Relaxed structures from a DFT study of the reaction O-Hf(NEtMe)2(OH)* + H2O → O-Hf(NEtMe)(OH)2* + HNEtMe (co-reactant's ligand exchange; following O-H* + Hf(NEtMe)4 → O-Hf(NEtMe)3* + HNEtMe and then O-Hf(NEtMe)3* + H2O → O-Hf(NEtMe)2(OH)* + HNEtMe; the grafted Hf is bonded to one O and one OH of the surface) on α-cristobalite SiO2(101) with 4.9 single silanols per nm²

They can include metastable forms and reference structures, such as a clean host or a free molecule. Learned potentials proposed many of the starting structures, and made any amorphous part.

A slab (C6H32HfN2O65Si32), relaxed in r2SCAN+rVV10 with the first 40 atoms held:
138
Lattice="12.8567 0 0 -2.0524 12.6918 0 0 0 25" pbc="T T F"
H 7.08 2.814 6
H 3.353 5.987 6
H -0.375 9.16 6
H 8.755 12.333 6
H 1.73 0.184 6.474
H 10.859 3.357 6.474
H 7.132 6.53 6.474
H 3.405 9.703 6.474
O 5.86 1.102 7.332
O 2.133 4.275 7.332
O 11.262 7.448 7.332
O 7.535 10.621 7.332
Si 6.589 2.542 7.355
Si 2.862 5.715 7.355
Si -0.866 8.888 7.355
Si 8.264 12.061 7.355
Si 2.254 0.294 7.843
O 9.266 0.518 7.774
Si 11.383 3.467 7.843
O 5.539 3.691 7.774
Si 7.656 6.64 7.843
O 1.812 6.864 7.774
Si 3.929 9.813 7.843
O 10.942 10.037 7.774
O 0 2.816 7.898
O 9.129 5.989 7.898
O 5.402 9.162 7.898
O 1.675 12.335 7.898
Si 5.232 0.017 8.345
O 2.383 1.84 8.29
Si 1.505 3.19 8.345
O 11.512 5.013 8.29
Si 10.634 6.363 8.345
O 7.785 8.186 8.29
Si 6.907 9.536 8.345
O 4.058 11.358 8.29
O 7.806 2.577 8.414
O 4.078 5.75 8.414
O 0.351 8.923 8.414
O 9.48 12.096 8.414
Si 1.651 8.061 8.849
Si 9.108 1.72 8.853
O 10.407 2.677 8.865
Si 5.378 4.893 8.852
O 6.68 5.85 8.862
O 2.95 9.022 8.863
Si 10.78 11.238 8.853
O -0.776 12.194 8.863
O 5.217 0.668 9.823
O 1.52 3.836 9.82
O 10.657 7.011 9.822
O 6.915 10.19 9.822
O 1.472 7.434 10.326
O 10.584 10.662 10.349
O 8.939 1.143 10.356
O 5.204 4.317 10.351
O 9.2 5.359 11.241
O 5.452 8.544 11.24
Si 4.554 0.466 11.281
O 0.087 2.18 11.264
Si 0.857 3.606 11.267
Si 9.986 6.775 11.263
Si 6.253 9.949 11.269
O 1.716 11.747 11.293
O 3.571 1.69 11.646
O -0.173 4.81 11.591
O 8.966 7.982 11.595
O 5.24 11.157 11.636
Si 9.424 1.371 11.887
Si 5.683 4.554 11.881
Si 1.945 7.689 11.853
Si 11.083 10.863 11.879
O 7.148 3.93 12.146
O 3.414 7.08 12.141
O 2.072 9.264 12.139
O -0.311 10.231 12.103
O 10.888 0.761 12.164
O 9.53 2.939 12.249
O 5.819 6.126 12.222
O -1.651 12.43 12.252
O 5.765 0.504 12.364
Si 12.444 1.123 12.394
O 2.013 3.661 12.392
Si 8.695 4.313 12.377
O 11.142 6.797 12.396
Si 4.957 7.482 12.368
O 7.419 9.968 12.39
Si 1.237 10.629 12.38
Si -0.386 5.937 12.737
Si 8.743 9.106 12.741
Si 5.016 12.327 12.723
O 8.359 0.598 12.838
Si 3.341 2.824 12.795
O 4.627 3.81 12.847
O 0.886 6.933 12.818
O 10.018 10.093 12.829
O 8.928 4.982 13.845
O 5.188 8.149 13.838
O 1.531 11.164 13.849
O -0.172 1.778 13.866
H 0.742 1.775 14.188
O 3 2.196 14.237
H 9.837 4.949 14.173
O -0.728 5.229 14.165
H 6.101 8.132 14.158
O 8.384 8.391 14.162
O 4.644 11.679 14.193
H 8.795 7.541 14.35
H -0.283 4.399 14.368
H 5.01 10.818 14.433
H 2.553 8.554 14.745
H 3.721 1.773 14.777
H -1.079 10.565 15.091
H 1.986 0.15 15.333
H 5.745 1.284 15.256
H 10.564 11.824 15.367
O 4.911 0.91 15.549
Hf 2.455 11.633 15.532
C 2.3 8.386 15.794
C -1.456 11.287 15.819
H 2.137 7.316 15.926
H 1.356 8.896 16.011
C -0.349 12.257 16.218
H 4.342 8.335 16.452
N 3.641 10.31 16.523
C 3.42 8.885 16.689
H 11.016 10.736 16.678
N 0.849 11.607 16.743
H 5.724 10.292 16.942
H 1.323 0.293 16.951
H 4.932 11.862 17.135
C 4.794 10.784 17.266
H 3.188 8.662 17.744
H -0.073 10.178 18.02
C 0.656 10.999 18.041
H 4.688 10.597 18.344
H 1.6 10.592 18.404
H 0.298 11.735 18.775

A slab (C6H34HfN2O66Si32), relaxed in r2SCAN+rVV10 with the first 40 atoms held:
141
Lattice="12.8567 0 0 -2.0524 12.6918 0 0 0 25" pbc="T T F"
H 7.08 2.814 6
H 3.353 5.987 6
H -0.375 9.16 6
H 8.755 12.333 6
H 1.73 0.184 6.474
H 10.859 3.357 6.474
H 7.132 6.53 6.474
H 3.405 9.703 6.474
O 5.86 1.102 7.332
O 2.133 4.275 7.332
O 11.262 7.448 7.332
O 7.535 10.621 7.332
Si 6.589 2.542 7.355
Si 2.862 5.715 7.355
Si -0.866 8.888 7.355
Si 8.264 12.061 7.355
Si 2.254 0.294 7.843
O 9.266 0.518 7.774
Si 11.383 3.467 7.843
O 5.539 3.691 7.774
Si 7.656 6.64 7.843
O 1.812 6.864 7.774
Si 3.929 9.813 7.843
O 10.942 10.037 7.774
O 0 2.816 7.898
O 9.129 5.989 7.898
O 5.402 9.162 7.898
O 1.675 12.335 7.898
Si 5.232 0.017 8.345
O 2.383 1.84 8.29
Si 1.505 3.19 8.345
O 11.512 5.013 8.29
Si 10.634 6.363 8.345
O 7.785 8.186 8.29
Si 6.907 9.536 8.345
O 4.058 11.358 8.29
O 7.806 2.577 8.414
O 4.078 5.75 8.414
O 0.351 8.923 8.414
O 9.48 12.096 8.414
Si 1.652 8.066 8.849
Si 9.109 1.72 8.851
O 10.407 2.679 8.863
Si 5.377 4.889 8.852
O 6.677 5.85 8.864
O 2.955 9.02 8.865
Si 10.78 11.238 8.854
O -0.776 12.193 8.863
O 5.219 0.673 9.818
O 1.521 3.85 9.812
O 10.66 7.013 9.82
O 6.9 10.171 9.833
O 5.197 4.291 10.341
O 1.476 7.479 10.345
O 10.58 10.66 10.349
O 8.955 1.142 10.355
O 0.109 2.172 11.249
O 9.173 5.376 11.227
Si 4.557 0.444 11.273
Si 0.865 3.605 11.259
Si 9.978 6.78 11.257
O 5.457 8.555 11.316
Si 6.258 9.964 11.294
O 1.754 11.702 11.259
O 3.549 1.648 11.64
O -0.18 4.797 11.583
O 8.969 7.996 11.585
O 5.258 11.181 11.651
Si 9.45 1.39 11.879
Si 5.674 4.506 11.874
Si 1.928 7.685 11.882
Si 11.09 10.863 11.876
O 7.15 3.907 12.135
O -0.301 10.236 12.085
O 10.91 0.779 12.171
O 9.554 2.962 12.222
O 5.798 6.086 12.2
O 3.404 7.092 12.178
O -1.642 12.427 12.248
O 5.771 0.501 12.347
O 2.047 9.248 12.281
Si 12.471 1.128 12.395
O 2.03 3.67 12.369
Si 8.69 4.317 12.362
O 11.131 6.783 12.393
Si 4.96 7.444 12.387
O 7.436 9.986 12.402
Si 1.23 10.67 12.41
Si -0.405 5.912 12.737
Si 8.754 9.111 12.742
Si 5.038 12.366 12.731
O 8.385 0.63 12.838
Si 3.322 2.782 12.792
O 4.63 3.75 12.842
O 0.873 6.902 12.825
O 10.034 10.089 12.835
O 8.92 4.985 13.831
O 1.531 11.261 13.844
O -0.12 1.789 13.858
O 5.205 8.023 13.904
H 2.6 9.23 14.081
H 0.803 1.784 14.163
O 2.931 2.154 14.215
H 9.828 4.944 14.163
O -0.761 5.196 14.155
H 6.132 8.092 14.18
O 8.382 8.379 14.152
O 4.687 11.757 14.213
H 8.809 7.538 14.346
H -0.314 4.369 14.366
H 3.612 1.626 14.742
H 3.898 8.934 14.847
H 5.377 11.515 14.841
O 3.018 9.341 14.952
H -0.947 10.251 15.109
H 5.55 1.256 15.268
O 4.731 0.807 15.487
H 10.627 11.405 15.504
H -0.062 12.557 15.461
H 6.387 10.049 15.598
Hf 2.572 11.475 15.61
C -1.344 10.899 15.894
C -0.288 11.915 16.32
C 6.363 10.05 16.694
H -1.658 10.269 16.729
H 4.52 8.938 16.805
N 0.955 11.317 16.8
H 7.026 9.243 17.012
N 4.05 10.971 16.974
H 6.794 10.989 17.046
H -0.697 12.577 17.098
C 4.941 9.855 17.228
H 5.545 0.136 17.818
C 4.203 12.013 17.985
H 5.208 12.461 17.992
H 0.136 9.876 18.128
C 0.832 10.725 18.115
H 5.001 9.674 18.311
H 1.803 10.357 18.448
H 0.469 11.458 18.85
H 4.012 11.62 18.994

A slab (C6H34HfN2O66Si32), relaxed in r2SCAN+rVV10 with the first 40 atoms held:
141
Lattice="12.8567 0 0 -2.0524 12.6918 0 0 0 25" pbc="T T F"
H 7.08 2.814 6
H 3.353 5.987 6
H -0.375 9.16 6
H 8.755 12.333 6
H 1.73 0.184 6.474
H 10.859 3.357 6.474
H 7.132 6.53 6.474
H 3.405 9.703 6.474
O 5.86 1.102 7.332
O 2.133 4.275 7.332
O 11.262 7.448 7.332
O 7.535 10.621 7.332
Si 6.589 2.542 7.355
Si 2.862 5.715 7.355
Si -0.866 8.888 7.355
Si 8.264 12.061 7.355
Si 2.254 0.294 7.843
O 9.266 0.518 7.774
Si 11.383 3.467 7.843
O 5.539 3.691 7.774
Si 7.656 6.64 7.843
O 1.812 6.864 7.774
Si 3.929 9.813 7.843
O 10.942 10.037 7.774
O 0 2.816 7.898
O 9.129 5.989 7.898
O 5.402 9.162 7.898
O 1.675 12.335 7.898
Si 5.232 0.017 8.345
O 2.383 1.84 8.29
Si 1.505 3.19 8.345
O 11.512 5.013 8.29
Si 10.634 6.363 8.345
O 7.785 8.186 8.29
Si 6.907 9.536 8.345
O 4.058 11.358 8.29
O 7.806 2.577 8.414
O 4.078 5.75 8.414
O 0.351 8.923 8.414
O 9.48 12.096 8.414
Si 9.1 1.718 8.846
Si 5.382 4.894 8.848
Si 1.651 8.063 8.849
O 10.409 2.667 8.868
O 6.68 5.853 8.863
O 2.951 9.022 8.863
Si 10.78 11.237 8.857
O -0.776 12.196 8.863
O 5.224 0.675 9.822
O 1.505 3.787 9.847
O 10.679 7.016 9.818
O 6.937 10.195 9.818
O 8.843 1.136 10.33
O 5.234 4.318 10.349
O 1.485 7.439 10.329
O 10.598 10.661 10.354
O 9.325 5.29 11.232
O 5.503 8.511 11.209
Si 4.594 0.448 11.288
Si 0.908 3.591 11.333
Si 10.046 6.739 11.271
Si 6.294 9.919 11.264
O 1.75 11.733 11.282
O 0.154 2.168 11.445
O 8.98 7.903 11.619
O 5.263 11.104 11.648
O 3.618 1.663 11.705
O -0.104 4.805 11.666
Si 9.434 1.297 11.826
Si 1.992 7.688 11.847
O 10.888 0.618 11.893
Si 5.773 4.55 11.859
Si -1.752 10.837 11.887
O 7.238 3.921 12.098
O 3.462 7.065 12.105
O 2.125 9.264 12.141
O -0.277 10.217 12.085
O 9.595 2.85 12.233
O 5.886 6.118 12.221
Si 5.003 7.463 12.345
O -1.654 12.39 12.311
O 5.815 0.471 12.36
Si 12.361 1.044 12.422
O 2.115 3.681 12.411
Si 8.795 4.246 12.358
O 11.204 6.797 12.396
O 7.46 9.925 12.383
Si 1.267 10.619 12.368
Si 8.775 9.051 12.745
Si 5.056 12.283 12.724
O 8.41 0.535 12.835
Si 3.44 2.843 12.805
O 4.742 3.797 12.841
Si -0.326 5.956 12.791
O 0.951 6.949 12.838
O 10.061 10.02 12.825
O 9.024 4.901 13.832
O 5.219 8.145 13.814
O 1.558 11.17 13.836
O 12.202 1.544 13.939
H 6.129 8.119 14.143
H 9.934 4.875 14.162
O -0.664 5.315 14.239
O 8.402 8.359 14.175
O 4.674 11.638 14.196
O 3.164 2.296 14.304
H -0.048 2.155 14.399
H 8.819 7.513 14.373
H 5.022 10.764 14.414
H -0.037 4.68 14.636
H 3.898 1.827 14.807
H 2.505 8.56 14.765
H 1.811 2.984 15.048
H -1.056 10.602 15.095
H 5.865 1.264 15.203
H 1.986 0.203 15.253
O 0.912 3.297 15.318
H 10.582 11.862 15.339
O 5.016 0.932 15.506
Hf 2.493 11.659 15.501
C 2.247 8.415 15.816
C -1.434 11.343 15.802
H 2.057 7.351 15.962
H 1.314 8.951 16.022
C -0.33 12.334 16.158
H 0.835 3.112 16.258
H 4.289 8.33 16.475
N 3.624 10.318 16.528
C 3.376 8.9 16.707
H 11.052 10.817 16.683
N 0.875 11.714 16.702
H 1.336 0.388 16.876
H 5.709 10.263 16.936
H 4.949 11.85 17.116
C 4.79 10.776 17.26
H 3.139 8.691 17.764
H -0.045 10.326 18.026
C 0.684 11.148 18.02
H 4.687 10.602 18.341
H 1.628 10.754 18.398
H 0.324 11.907 18.731

A slab (C6H34HfN2O66Si32), relaxed in r2SCAN+rVV10 with the first 40 atoms held:
141
Lattice="12.8567 0 0 -2.0524 12.6918 0 0 0 25" pbc="T T F"
H 7.08 2.814 6
H 3.353 5.987 6
H -0.375 9.16 6
H 8.755 12.333 6
H 1.73 0.184 6.474
H 10.859 3.357 6.474
H 7.132 6.53 6.474
H 3.405 9.703 6.474
O 5.86 1.102 7.332
O 2.133 4.275 7.332
O 11.262 7.448 7.332
O 7.535 10.621 7.332
Si 6.589 2.542 7.355
Si 2.862 5.715 7.355
Si -0.866 8.888 7.355
Si 8.264 12.061 7.355
Si 2.254 0.294 7.843
O 9.266 0.518 7.774
Si 11.383 3.467 7.843
O 5.539 3.691 7.774
Si 7.656 6.64 7.843
O 1.812 6.864 7.774
Si 3.929 9.813 7.843
O 10.942 10.037 7.774
O 0 2.816 7.898
O 9.129 5.989 7.898
O 5.402 9.162 7.898
O 1.675 12.335 7.898
Si 5.232 0.017 8.345
O 2.383 1.84 8.29
Si 1.505 3.19 8.345
O 11.512 5.013 8.29
Si 10.634 6.363 8.345
O 7.785 8.186 8.29
Si 6.907 9.536 8.345
O 4.058 11.358 8.29
O 7.806 2.577 8.414
O 4.078 5.75 8.414
O 0.351 8.923 8.414
O 9.48 12.096 8.414
Si 1.653 8.066 8.849
Si 9.109 1.72 8.851
O 10.406 2.679 8.864
Si 5.377 4.889 8.853
O 6.677 5.85 8.864
O 2.955 9.021 8.865
Si 10.78 11.238 8.853
O -0.776 12.193 8.863
O 5.224 0.678 9.817
O 1.518 3.855 9.809
O 10.654 7.008 9.823
O 6.905 10.172 9.831
O 5.193 4.29 10.342
O 1.482 7.48 10.347
O 10.579 10.659 10.348
O 8.953 1.139 10.354
O 0.098 2.182 11.245
O 9.169 5.378 11.243
O 1.75 11.702 11.232
Si 4.554 0.443 11.268
Si 0.86 3.612 11.256
Si 9.978 6.78 11.265
O 5.467 8.545 11.309
Si 6.26 9.958 11.289
O 3.546 1.644 11.639
O -0.179 4.808 11.582
O 8.976 8.003 11.597
O 5.252 11.17 11.643
Si 9.447 1.384 11.879
Si 5.668 4.498 11.876
Si 1.931 7.692 11.884
Si 11.092 10.872 11.872
O 7.145 3.899 12.133
O -0.301 10.241 12.085
O 10.907 0.776 12.172
O 9.548 2.955 12.224
O 5.794 6.077 12.205
O 3.408 7.104 12.19
O -1.638 12.437 12.235
O 2.051 9.257 12.274
O 5.763 0.488 12.351
Si 12.468 1.135 12.392
O 2.029 3.675 12.361
Si 8.684 4.311 12.369
O 11.132 6.787 12.4
Si 4.969 7.442 12.39
O 7.435 9.991 12.4
Si 1.232 10.679 12.394
Si -0.401 5.919 12.741
Si 8.758 9.125 12.745
Si 5.032 12.354 12.722
O 8.38 0.617 12.833
Si 3.313 2.779 12.791
O 4.625 3.74 12.844
O 0.874 6.913 12.827
O 10.036 10.106 12.839
O 8.906 4.964 13.845
O 1.545 11.29 13.816
O -0.119 1.793 13.853
O 5.232 8.029 13.9
H 2.669 9.253 14.02
H 0.804 1.78 14.161
O 2.903 2.151 14.208
H 9.812 4.924 14.181
O -0.749 5.199 14.159
H 6.162 8.075 14.17
O 8.381 8.415 14.165
O 4.689 11.731 14.206
H -0.298 4.375 14.37
H 8.856 7.614 14.41
H 3.575 1.617 14.739
H 5.393 11.361 14.748
H 3.901 8.933 14.887
O 3.027 9.359 14.919
H -0.453 11.636 15.147
H -0.281 9.166 15.234
H 5.516 1.294 15.314
O 4.701 0.814 15.474
H 10.909 9.681 15.537
Hf 2.573 11.497 15.597
C -0.93 9.698 15.935
H 7.498 0.701 16.057
C -0.445 11.135 16.117
N 0.896 11.226 16.697
H -1.149 11.683 16.76
H -0.926 9.151 16.88
N 4.038 11.093 17.03
C 7.389 0.552 17.135
H 6.141 11.244 17.173
H 4.829 9.133 17.348
H 3.061 9.247 17.377
H 6.51 1.103 17.473
C 5.228 11.776 17.51
H 8.27 0.988 17.608
C 3.979 9.773 17.643
C 0.858 11.104 18.146
H 0.453 10.137 18.474
H 1.859 11.208 18.563
H 5.258 11.705 18.609
H 0.227 11.888 18.587
H 4.007 9.846 18.74

A slab (C6H34HfN2O66Si32), relaxed in r2SCAN+rVV10 with the first 40 atoms held:
141
Lattice="12.8567 0 0 -2.0524 12.6918 0 0 0 25" pbc="T T F"
H 7.08 2.814 6
H 3.353 5.987 6
H -0.375 9.16 6
H 8.755 12.333 6
H 1.73 0.184 6.474
H 10.859 3.357 6.474
H 7.132 6.53 6.474
H 3.405 9.703 6.474
O 5.86 1.102 7.332
O 2.133 4.275 7.332
O 11.262 7.448 7.332
O 7.535 10.621 7.332
Si 6.589 2.542 7.355
Si 2.862 5.715 7.355
Si -0.866 8.888 7.355
Si 8.264 12.061 7.355
Si 2.254 0.294 7.843
O 9.266 0.518 7.774
Si 11.383 3.467 7.843
O 5.539 3.691 7.774
Si 7.656 6.64 7.843
O 1.812 6.864 7.774
Si 3.929 9.813 7.843
O 10.942 10.037 7.774
O 0 2.816 7.898
O 9.129 5.989 7.898
O 5.402 9.162 7.898
O 1.675 12.335 7.898
Si 5.232 0.017 8.345
O 2.383 1.84 8.29
Si 1.505 3.19 8.345
O 11.512 5.013 8.29
Si 10.634 6.363 8.345
O 7.785 8.186 8.29
Si 6.907 9.536 8.345
O 4.058 11.358 8.29
O 7.806 2.577 8.414
O 4.078 5.75 8.414
O 0.351 8.923 8.414
O 9.48 12.096 8.414
Si 9.1 1.718 8.846
Si 5.382 4.894 8.848
Si 1.651 8.062 8.849
O 10.408 2.667 8.868
O 6.68 5.853 8.863
O 2.951 9.022 8.863
Si 10.78 11.237 8.856
O -0.776 12.196 8.863
O 5.226 0.677 9.821
O 1.506 3.787 9.846
O 10.676 7.015 9.82
O 6.936 10.195 9.819
O 8.844 1.131 10.327
O 5.234 4.315 10.348
O 1.486 7.439 10.33
O 10.6 10.662 10.354
O 9.325 5.295 11.241
O 5.508 8.511 11.214
Si 4.597 0.449 11.288
Si 0.911 3.594 11.333
Si 10.048 6.743 11.275
Si 6.295 9.92 11.266
O 1.756 11.734 11.281
O 0.156 2.172 11.448
O 8.985 7.909 11.625
O 3.619 1.663 11.705
O -0.101 4.808 11.666
O 5.263 11.103 11.652
Si 9.439 1.295 11.821
Si 1.996 7.688 11.846
O 10.893 0.615 11.886
Si 5.777 4.546 11.857
Si -1.746 10.84 11.885
O 7.241 3.916 12.094
O 3.466 7.063 12.104
O 2.13 9.263 12.139
O -0.271 10.218 12.081
O 9.602 2.849 12.221
O 5.89 6.115 12.216
Si 5.008 7.459 12.346
O -1.645 12.393 12.308
O 5.819 0.476 12.358
Si 12.364 1.043 12.421
O 2.119 3.685 12.409
Si 8.798 4.241 12.359
O 11.208 6.8 12.398
O 7.463 9.93 12.383
Si 1.273 10.618 12.367
Si 8.779 9.06 12.748
Si 5.059 12.287 12.724
O 8.416 0.535 12.833
Si 3.442 2.843 12.804
O 4.746 3.794 12.842
Si -0.322 5.958 12.792
O 0.956 6.95 12.84
O 10.068 10.027 12.826
O 9.024 4.88 13.84
O 5.222 8.134 13.818
O 1.562 11.168 13.835
O 12.198 1.539 13.939
H 6.132 8.109 14.146
H 9.935 4.859 14.167
O -0.659 5.316 14.24
O 8.405 8.38 14.183
O 4.675 11.65 14.2
O 3.162 2.296 14.302
H -0.054 2.148 14.403
H 8.864 7.568 14.419
H 5.036 10.785 14.433
H -0.034 4.679 14.635
H 3.893 1.825 14.808
H 2.519 8.564 14.755
H 1.809 2.982 15.043
H -1.064 10.594 15.107
H 5.858 1.262 15.214
H 1.988 0.191 15.258
O 0.911 3.294 15.318
H 10.58 11.86 15.354
O 5.008 0.929 15.514
Hf 2.496 11.654 15.501
C 2.264 8.408 15.806
C -1.436 11.338 15.815
H 2.083 7.342 15.944
H 1.329 8.936 16.019
C -0.327 12.325 16.165
H 0.844 3.118 16.26
H 4.307 8.331 16.463
N 3.632 10.315 16.527
C 3.392 8.895 16.699
H 11.05 10.814 16.698
N 0.878 11.701 16.704
H 1.346 0.38 16.883
H 5.714 10.27 16.953
H 4.944 11.853 17.13
C 4.789 10.778 17.27
H 3.157 8.68 17.755
H -0.041 10.321 18.035
C 0.693 11.138 18.024
H 4.677 10.601 18.35
H 1.638 10.738 18.394
H 0.343 11.9 18.737

A slab (C6H32HfN2O65Si32), relaxed in r2SCAN+rVV10 with the first 40 atoms held:
138
Lattice="12.8567 0 0 -2.0524 12.6918 0 0 0 25" pbc="T T F"
H 7.08 2.814 6
H 3.353 5.987 6
H -0.375 9.16 6
H 8.755 12.333 6
H 1.73 0.184 6.474
H 10.859 3.357 6.474
H 7.132 6.53 6.474
H 3.405 9.703 6.474
O 5.86 1.102 7.332
O 2.133 4.275 7.332
O 11.262 7.448 7.332
O 7.535 10.621 7.332
Si 6.589 2.542 7.355
Si 2.862 5.715 7.355
Si -0.866 8.888 7.355
Si 8.264 12.061 7.355
Si 2.254 0.294 7.843
O 9.266 0.518 7.774
Si 11.383 3.467 7.843
O 5.539 3.691 7.774
Si 7.656 6.64 7.843
O 1.812 6.864 7.774
Si 3.929 9.813 7.843
O 10.942 10.037 7.774
O 0 2.816 7.898
O 9.129 5.989 7.898
O 5.402 9.162 7.898
O 1.675 12.335 7.898
Si 5.232 0.017 8.345
O 2.383 1.84 8.29
Si 1.505 3.19 8.345
O 11.512 5.013 8.29
Si 10.634 6.363 8.345
O 7.785 8.186 8.29
Si 6.907 9.536 8.345
O 4.058 11.358 8.29
O 7.806 2.577 8.414
O 4.078 5.75 8.414
O 0.351 8.923 8.414
O 9.48 12.096 8.414
Si 9.107 1.719 8.854
O 10.407 2.676 8.865
Si 5.379 4.893 8.851
O 6.68 5.85 8.863
Si 1.651 8.062 8.85
O 2.951 9.022 8.863
Si 10.779 11.238 8.853
O -0.776 12.193 8.864
O 5.216 0.667 9.823
O 1.522 3.831 9.823
O 10.658 7.011 9.821
O 6.922 10.193 9.819
O 1.474 7.446 10.333
O 10.575 10.661 10.347
O 8.934 1.146 10.359
O 5.205 4.32 10.351
O 9.21 5.349 11.239
O 5.456 8.541 11.223
Si 4.553 0.462 11.28
O 0.081 2.175 11.264
Si 0.857 3.599 11.27
Si 9.989 6.77 11.262
Si 6.255 9.947 11.261
O 1.715 11.741 11.29
O 3.57 1.686 11.645
O -0.169 4.807 11.593
O 8.963 7.972 11.594
O 5.238 11.152 11.621
Si 9.414 1.365 11.893
Si 5.682 4.556 11.881
Si 1.946 7.695 11.862
Si 11.075 10.858 11.876
O 3.417 7.088 12.145
O -0.318 10.226 12.09
O 10.88 0.755 12.165
O 7.148 3.936 12.151
O 5.817 6.129 12.225
O 2.068 9.267 12.167
O 9.521 2.93 12.265
O -1.659 12.424 12.253
O 5.764 0.499 12.362
Si 12.436 1.118 12.394
O 2.009 3.647 12.399
Si 8.696 4.312 12.38
O 11.146 6.796 12.392
Si 4.961 7.489 12.36
O 7.417 9.962 12.386
Si 1.225 10.633 12.382
Si -0.384 5.935 12.738
Si 8.739 9.097 12.739
Si 5.008 12.312 12.718
O 8.351 0.584 12.842
Si 3.345 2.817 12.797
O 4.624 3.812 12.844
O 0.889 6.929 12.824
O 10.013 10.084 12.829
O 8.932 4.993 13.843
O 5.205 8.174 13.822
O 1.494 11.185 13.849
O -0.18 1.774 13.866
H 6.122 8.155 14.135
H 0.732 1.765 14.19
O 3.02 2.188 14.241
H 9.843 4.962 14.168
O -0.735 5.227 14.164
O 8.376 8.377 14.157
O 4.633 11.632 14.173
H 8.757 7.507 14.322
H -0.287 4.402 14.375
H 4.934 10.73 14.351
H 3.744 1.764 14.775
H -1.143 10.707 15.093
H 5.765 1.259 15.35
H 2.032 0.239 15.448
H 10.572 12.022 15.414
Hf 2.432 11.608 15.538
O 4.914 0.876 15.572
H 3.474 8.102 15.686
H 1.912 8.926 15.659
C -1.485 11.418 15.848
C 2.846 8.82 16.226
C -0.327 12.306 16.297
N 3.505 10.111 16.381
H 5.487 9.435 16.611
H 5.546 11.957 16.566
H 10.948 10.855 16.681
N 0.841 11.568 16.77
H 1.386 0.313 17.077
C 4.729 10.031 17.147
H 2.58 8.388 17.201
C 5.287 11.406 17.472
H -0.127 10.067 17.925
C 0.617 10.869 18.016
H 4.557 11.994 18.035
H 4.536 9.486 18.084
H 6.191 11.325 18.076
H 1.548 10.42 18.362
H 0.262 11.557 18.797

A slab (C3H25HfNO66Si32), relaxed in r2SCAN+rVV10 with the first 40 atoms held:
128
Lattice="12.8567 0 0 -2.0524 12.6918 0 0 0 25" pbc="T T F"
H 7.08 2.814 6
H 3.353 5.987 6
H -0.375 9.16 6
H 8.755 12.333 6
H 1.73 0.184 6.474
H 10.859 3.357 6.474
H 7.132 6.53 6.474
H 3.405 9.703 6.474
O 5.86 1.102 7.332
O 2.133 4.275 7.332
O 11.262 7.448 7.332
O 7.535 10.621 7.332
Si 6.589 2.542 7.355
Si 2.862 5.715 7.355
Si -0.866 8.888 7.355
Si 8.264 12.061 7.355
Si 2.254 0.294 7.843
O 9.266 0.518 7.774
Si 11.383 3.467 7.843
O 5.539 3.691 7.774
Si 7.656 6.64 7.843
O 1.812 6.864 7.774
Si 3.929 9.813 7.843
O 10.942 10.037 7.774
O 0 2.816 7.898
O 9.129 5.989 7.898
O 5.402 9.162 7.898
O 1.675 12.335 7.898
Si 5.232 0.017 8.345
O 2.383 1.84 8.29
Si 1.505 3.19 8.345
O 11.512 5.013 8.29
Si 10.634 6.363 8.345
O 7.785 8.186 8.29
Si 6.907 9.536 8.345
O 4.058 11.358 8.29
O 7.806 2.577 8.414
O 4.078 5.75 8.414
O 0.351 8.923 8.414
O 9.48 12.096 8.414
Si 9.108 1.72 8.851
O 10.407 2.678 8.864
Si 5.378 4.892 8.853
O 6.679 5.85 8.863
Si 1.651 8.062 8.851
O 2.952 9.021 8.864
Si 10.778 11.237 8.851
O -0.775 12.191 8.865
O 5.232 0.679 9.816
O 1.528 3.829 9.826
O 10.661 7.015 9.819
O 6.906 10.172 9.831
O 1.472 7.451 10.335
O 10.558 10.656 10.34
O 8.948 1.142 10.353
O 5.202 4.316 10.352
O 9.193 5.363 11.227
O 1.739 11.719 11.233
Si 4.561 0.449 11.266
O 0.096 2.17 11.267
Si 0.873 3.592 11.277
Si 9.987 6.774 11.258
O 5.463 8.545 11.307
Si 6.263 9.951 11.29
O 3.56 1.656 11.636
O -0.152 4.801 11.604
O 8.97 7.982 11.595
O 5.262 11.168 11.651
Si 9.439 1.38 11.88
Si 5.683 4.533 11.884
Si 1.942 7.691 11.866
Si 11.081 10.851 11.861
O -0.309 10.213 12.035
O 7.155 3.922 12.136
O 3.408 7.073 12.148
O 10.896 0.758 12.164
O 9.552 2.95 12.231
O 5.806 6.104 12.244
O 2.077 9.263 12.178
O -1.643 12.414 12.237
Si 1.227 10.633 12.333
O 5.76 0.49 12.358
Si 12.456 1.108 12.394
O 2.026 3.629 12.407
Si 8.7 4.314 12.364
O 11.142 6.784 12.39
Si 4.948 7.461 12.402
O 7.44 9.978 12.401
Si -0.385 5.931 12.742
Si 8.756 9.101 12.748
Si 5.029 12.349 12.728
O 8.366 0.626 12.833
Si 3.351 2.778 12.8
O 4.637 3.766 12.844
O 0.882 6.933 12.826
O 10.039 10.078 12.835
O 8.933 4.984 13.833
O 1.467 11.24 13.786
O -0.149 1.747 13.87
O 5.154 8.083 13.902
H 0.766 1.729 14.187
O 3.02 2.129 14.235
H 9.842 4.947 14.163
O -0.739 5.229 14.169
H 6.071 8.092 14.21
O 8.395 8.381 14.164
O 4.67 11.726 14.206
H 8.795 7.523 14.342
H -0.27 4.42 14.4
H 5.159 10.967 14.544
H 3.709 1.644 14.759
H -1.096 10.77 15.031
H 3.986 9.122 15.52
Hf 2.475 11.407 15.46
O 4.822 0.698 15.629
H 5.659 1.164 15.611
H 10.677 11.97 15.749
H 2.173 0.104 15.877
O 3.65 9.928 15.923
C -1.376 11.263 15.963
H 11.087 10.506 16.643
C -0.17 11.983 16.557
N 0.99 11.122 16.772
H -0.446 12.474 17.503
H 0.02 9.45 17.651
C 0.827 10.166 17.847
H 1.748 9.598 17.978
H 0.597 10.673 18.794
